Relaxed crystal structures

BaLa2Nb2WO12 (C2/c), relaxed in r2SCAN:
{"group": "C2/c", "cell": {"a": 7.789, "b": 11.917, "c": 12.265, "beta": 109.78}, "sites": [["Ba", "4e", 0, 0.8635, 0.25], ["La", "8f", 0.337, 0.8794, 0.9161], ["W", "4e", 0, 0.3718, 0.25], ["Nb", "8f", 0.3411, 0.3852, 0.924], ["O", "8f", 0.238, 0.3091, 0.7853], ["O", "8f", 0.4494, 0.2822, 0.0388], ["O", "8f", 0.5326, 0.4647, 0.9001], ["O", "8f", 0.1423, 0.4596, 0.9508], ["O", "8f", 0.8829, 0.2928, 0.122], ["O", "8f", 0.1686, 0.4562, 0.2217]]}

La2ThGeNb2O12 (C2/c), relaxed in r2SCAN:
{"group": "C2/c", "cell": {"a": 7.325, "b": 11.562, "c": 11.942, "beta": 104.69}, "sites": [["Th", "4e", 0, 0.8766, 0.25], ["La", "8f", 0.3376, 0.8794, 0.92], ["Ge", "4e", 0, 0.3628, 0.25], ["Nb", "8f", 0.3365, 0.3584, 0.9108], ["O", "8f", 0.2045, 0.2924, 0.7699], ["O", "8f", 0.4381, 0.2899, 0.0599], ["O", "8f", 0.5151, 0.4599, 0.8812], ["O", "8f", 0.1572, 0.4531, 0.9488], ["O", "8f", 0.9244, 0.2801, 0.1192], ["O", "8f", 0.1873, 0.4466, 0.2227]]}

BaTh2GeNb2O12 (C2/c), relaxed in r2SCAN:
{"group": "C2/c", "cell": {"a": 7.831, "b": 11.696, "c": 11.91, "beta": 114.16}, "sites": [["Ba", "4e", 0, 0.8718, 0.25], ["Th", "8f", 0.3353, 0.8704, 0.9189], ["Ge", "4e", 0, 0.3907, 0.25], ["Nb", "8f", 0.3286, 0.3969, 0.9166], ["O", "8f", 0.2321, 0.302, 0.7806], ["O", "8f", 0.4481, 0.2882, 0.0352], ["O", "8f", 0.5513, 0.4595, 0.9117], ["O", "8f", 0.1291, 0.4486, 0.9625], ["O", "8f", 0.8815, 0.3053, 0.1163], ["O", "8f", 0.1841, 0.4769, 0.2456]]}

SrTh2GeNb2O12 (C2/c), relaxed in r2SCAN:
{"group": "C2/c", "cell": {"a": 7.757, "b": 11.462, "c": 11.756, "beta": 112.98}, "sites": [["Sr", "4e", 0, 0.8736, 0.25], ["Th", "8f", 0.3326, 0.8703, 0.9141], ["Ge", "4e", 0, 0.3893, 0.25], ["Nb", "8f", 0.3303, 0.394, 0.9191], ["O", "8f", 0.2271, 0.2952, 0.7854], ["O", "8f", 0.4511, 0.2902, 0.0451], ["O", "8f", 0.5467, 0.4614, 0.9047], ["O", "8f", 0.1287, 0.4519, 0.9604], ["O", "8f", 0.8843, 0.302, 0.1161], ["O", "8f", 0.1877, 0.475, 0.2437]]}

SrLa2Nb2WO12 (C2/c), relaxed in r2SCAN:
{"group": "C2/c", "cell": {"a": 7.693, "b": 11.718, "c": 12.104, "beta": 109.4}, "sites": [["Sr", "4e", 0, 0.866, 0.25], ["La", "8f", 0.3357, 0.8784, 0.9125], ["W", "4e", 0, 0.3713, 0.25], ["Nb", "8f", 0.3404, 0.3833, 0.9238], ["O", "8f", 0.2336, 0.3007, 0.7869], ["O", "8f", 0.4505, 0.2858, 0.0472], ["O", "8f", 0.5287, 0.4657, 0.8947], ["O", "8f", 0.1408, 0.4629, 0.9474], ["O", "8f", 0.8898, 0.2899, 0.1203], ["O", "8f", 0.1772, 0.4547, 0.2251]]}

Sr2ThNb2WO12 (C2/c), relaxed in r2SCAN:
{"group": "C2/c", "cell": {"a": 7.766, "b": 11.596, "c": 11.996, "beta": 111.27}, "sites": [["Th", "4e", 0, 0.8683, 0.25], ["Sr", "8f", 0.3374, 0.8745, 0.9196], ["W", "4e", 0, 0.3872, 0.25], ["Nb", "8f", 0.3317, 0.3869, 0.9136], ["O", "8f", 0.2136, 0.29, 0.785], ["O", "8f", 0.4418, 0.2987, 0.0517], ["O", "8f", 0.5217, 0.4691, 0.886], ["O", "8f", 0.1364, 0.4728, 0.9228], ["O", "8f", 0.9001, 0.2922, 0.1284], ["O", "8f", 0.1973, 0.452, 0.2225]]}

SrLa2Nb2WO12 (C2/c), relaxed in r2SCAN:
{"group": "I2/c", "cell": {"a": 5.456, "b": 35.202, "c": 5.363, "beta": 91.21}, "sites": [["Sr", "4e", 0, 0.5431, 0.25], ["La", "4e", 0, 0.2092, 0.25], ["La", "4e", 0, 0.8735, 0.25], ["W", "4e", 0, 0.043, 0.25], ["Nb", "4e", 0, 0.3707, 0.25], ["Nb", "4e", 0, 0.7065, 0.25], ["O", "8f", 0.2323, 0.0147, 0.1149], ["O", "8f", 0.1431, 0.0704, 0.4943], ["O", "8f", 0.2462, 0.3445, 0.0754], ["O", "8f", 0.1567, 0.401, 0.4843], ["O", "8f", 0.2411, 0.6797, 0.0768], ["O", "8f", 0.1558, 0.7364, 0.4911]]}

SrLa2Nb2WO12 (I41/a), relaxed in r2SCAN:
{"group": "I4_1/a", "origin": 2, "cell": {"a": 5.405, "c": 35.259}, "sites": [["Sr", "4a", 0, 0.25, 0.125], ["La", "8e", 0, 0.25, 0.459], ["Nb", "8e", 0, 0.25, 0.2895], ["W", "4b", 0, 0.25, 0.625], ["O", "16f", 0.143, 0.0134, 0.5972], ["O", "16f", 0.1559, 0.0135, 0.9312], ["O", "16f", 0.1716, 0.0026, 0.2624]]}

SrLa2Nb2WO12 (P21/c), relaxed in r2SCAN:
{"group": "P2_1/c", "cell": {"a": 16.312, "b": 11.688, "c": 5.402, "beta": 90.23}, "sites": [["Sr", "4e", 0.9139, 0.3718, -0.0049], ["La", "4e", 0.2535, 0.3799, 0.0042], ["La", "4e", 0.5829, 0.3742, 0.0023], ["W", "4e", 0.914, 0.8766, 0.0038], ["Nb", "4e", 0.2516, 0.8726, -0.0008], ["Nb", "4e", 0.5838, 0.8727, -0.0026], ["O", "4e", 0.9902, 0.7909, 0.8618], ["O", "4e", 0.8358, 0.7906, 0.1495], ["O", "4e", 0.9658, 0.9591, 0.2323], ["O", "4e", 0.8665, 0.9565, 0.759], ["O", "4e", 0.3345, 0.7896, 0.8358], ["O", "4e", 0.1729, 0.7896, 0.1592], ["O", "4e", 0.303, 0.9615, 0.247], ["O", "4e", 0.1993, 0.9656, 0.767], ["O", "4e", 0.6667, 0.7889, 0.8395], ["O", "4e", 0.504, 0.7876, 0.1619], ["O", "4e", 0.6344, 0.9591, 0.2449], ["O", "4e", 0.5309, 0.9591, 0.756]]}
